Relaxed point defects in PdSe2 (C2/c)

Each is one defect in a periodic cell, named by the atoms that it adds and removes. Nearby atoms may have rearranged, and its site needn't be the most stable one. Unless it was free, the lattice is the bulk crystal's, which may come from another functional.

One interstitial Br atom (BrPd16Se32, charge -1), loosely relaxed in r2SCAN:
49
Lattice="3.8408 -8.3652 -5.5055 -3.8408 -8.3652 5.5055 -10.9517 0 0.003" pbc="T T T"
Se -4.515 -11.091 -3.059
Se 0.846 -9.174 -3.052
Se -4.551 -6.902 -3.032
Se 0.994 -4.776 -2.957
Pd -0.764 -11.396 -2.878
Pd -6.264 -5.133 -2.91
Pd -6.241 -9.417 -2.714
Pd -0.799 -7.348 -2.682
Se -7.999 -11.832 -2.456
Se -2.566 -9.706 -2.458
Se -8.12 -7.881 -2.361
Se -2.533 -5.593 -2.406
Se -7.27 -5.856 -0.846
Se -1.073 -11.791 -0.398
Se -0.84 -15.929 -0.255
Se -6.421 -13.884 -0.284
Se -6.383 -9.793 -0.272
Se -1.028 -3.398 -0.261
Se -6.388 -1.197 -0.288
Se -0.917 -7.757 -0.244
Pd -8.196 -2.933 -0.061
Pd -8.162 -15.633 0.022
Pd -8.139 -11.502 -0.005
Pd -2.718 -9.434 0.04
Pd -2.631 -0.877 -0.041
Pd -2.726 -13.65 0.127
Pd -8.281 -7.738 0.132
Pd -2.636 -5.278 0.05
Se -9.877 -13.189 0.197
Se -4.303 -2.52 0.181
Se -4.42 -11.209 0.337
Se -10.052 -9.383 0.328
Se -4.177 -7.194 0.334
Se -9.967 -4.677 0.319
Se -4.478 -15.341 0.411
Se -9.876 -0.665 0.357
Br -6.058 -4.623 0.835
Se -8.328 -11.164 2.486
Se -2.868 -4.859 2.468
Se -2.779 -9.153 2.557
Se -8.458 -7.099 2.552
Pd -4.637 -11.46 2.792
Pd -10.098 -9.428 2.771
Pd -4.51 -7.478 2.789
Pd -10.089 -5.187 2.76
Se -11.826 -11.644 2.937
Se -6.348 -9.699 3.01
Se -11.843 -7.667 3.06
Se -6.409 -5.946 3.308

One interstitial Br atom (BrPd16Se32, charge +1), relaxed in r2SCAN:
49
Lattice="3.8408 -8.3652 -5.5055 -3.8408 -8.3652 5.5055 -10.9517 0 0.003" pbc="T T T"
Se -6.273 -8.879 -5.124
Se -4.616 -11.065 -3.135
Se 0.945 -8.985 -3.104
Se 0.888 -4.852 -3.054
Se -4.515 -6.878 -3.016
Pd -0.846 -7.295 -2.79
Pd -6.29 -5.216 -2.766
Pd -0.829 -11.407 -2.701
Pd -6.348 -9.304 -2.733
Se -8.076 -11.671 -2.473
Se -2.617 -9.746 -2.402
Se -8.079 -7.585 -2.448
Se -2.525 -5.487 -2.438
Se -0.995 -8.072 -0.464
Se -6.516 -13.874 -0.353
Se -6.236 -1.425 -0.362
Se -1.097 -15.868 -0.316
Se -0.983 -11.855 -0.279
Se -6.47 -9.727 -0.3
Se -6.461 -5.539 -0.316
Se -0.973 -3.321 -0.307
Pd -8.12 -2.994 -0.106
Pd -2.766 -13.546 -0.008
Pd -8.189 -11.485 -0.005
Pd -2.855 -9.541 0.038
Pd -8.217 -7.278 0.001
Pd -2.734 -5.091 0.012
Pd -2.725 -0.979 -0.028
Pd -8.286 -15.57 0.05
Se -9.826 -9.216 0.231
Se -9.837 -4.588 0.191
Se -4.548 -15.236 0.271
Se -9.947 -13.245 0.294
Se -4.59 -11.238 0.263
Se -4.459 -6.858 0.298
Se -4.364 -2.79 0.353
Br -11.599 -6.488 1.583
Se -8.345 -6.82 2.432
Se -8.25 -11.244 2.454
Se -3.192 -9.18 2.46
Se -2.957 -4.708 2.486
Pd -4.68 -11.446 2.741
Pd -10.014 -9.605 2.677
Pd -4.686 -7.231 2.74
Pd -10.021 -4.927 2.709
Se -11.874 -11.871 2.982
Se -6.443 -9.704 3.02
Se -6.396 -5.474 3.021
Se -12.054 -8.541 3.539

One interstitial Br atom (BrPd16Se32, atomic moments summing to 0.8 μB), relaxed in r2SCAN:
49
Lattice="3.8408 -8.3652 -5.5055 -3.8408 -8.3652 5.5055 -10.9517 0 0.003" pbc="T T T"
Se -6.235 -8.936 -5.114
Se -4.623 -11.108 -3.112
Se 0.95 -9.003 -3.098
Se -4.533 -6.874 -2.992
Se 0.902 -4.845 -3.046
Pd -0.863 -7.314 -2.802
Pd -6.304 -5.199 -2.755
Pd -0.853 -11.39 -2.694
Pd -6.351 -9.347 -2.724
Se -8.087 -11.675 -2.461
Se -2.64 -9.724 -2.416
Se -8.073 -7.602 -2.446
Se -2.539 -5.5 -2.442
Se -1.013 -8.106 -0.512
Se -6.526 -13.885 -0.37
Se -1.055 -15.896 -0.303
Se -0.997 -11.848 -0.278
Se -6.464 -9.738 -0.281
Se -6.484 -5.537 -0.31
Se -0.962 -3.302 -0.315
Se -6.278 -1.369 -0.336
Pd -8.116 -2.984 -0.092
Pd -2.764 -13.551 -0.006
Pd -8.192 -11.483 0.016
Pd -2.88 -9.521 0.037
Pd -8.217 -7.295 0.003
Pd -2.751 -5.052 0.001
Pd -2.714 -0.986 -0.024
Pd -8.274 -15.609 0.085
Se -9.771 -9.255 0.247
Se -9.813 -4.592 0.185
Se -4.54 -15.244 0.262
Se -9.948 -13.238 0.3
Se -4.579 -11.257 0.274
Se -4.452 -6.846 0.312
Se -4.391 -2.763 0.359
Br -11.662 -6.454 1.392
Se -8.367 -6.858 2.432
Se -8.242 -11.249 2.489
Se -3.133 -9.156 2.482
Se -2.981 -4.694 2.492
Pd -4.668 -11.448 2.741
Pd -9.99 -9.598 2.698
Pd -10.051 -4.958 2.686
Pd -4.666 -7.225 2.757
Se -11.881 -11.839 2.984
Se -6.422 -9.71 3.026
Se -6.414 -5.5 3.03
Se -11.983 -8.385 3.458
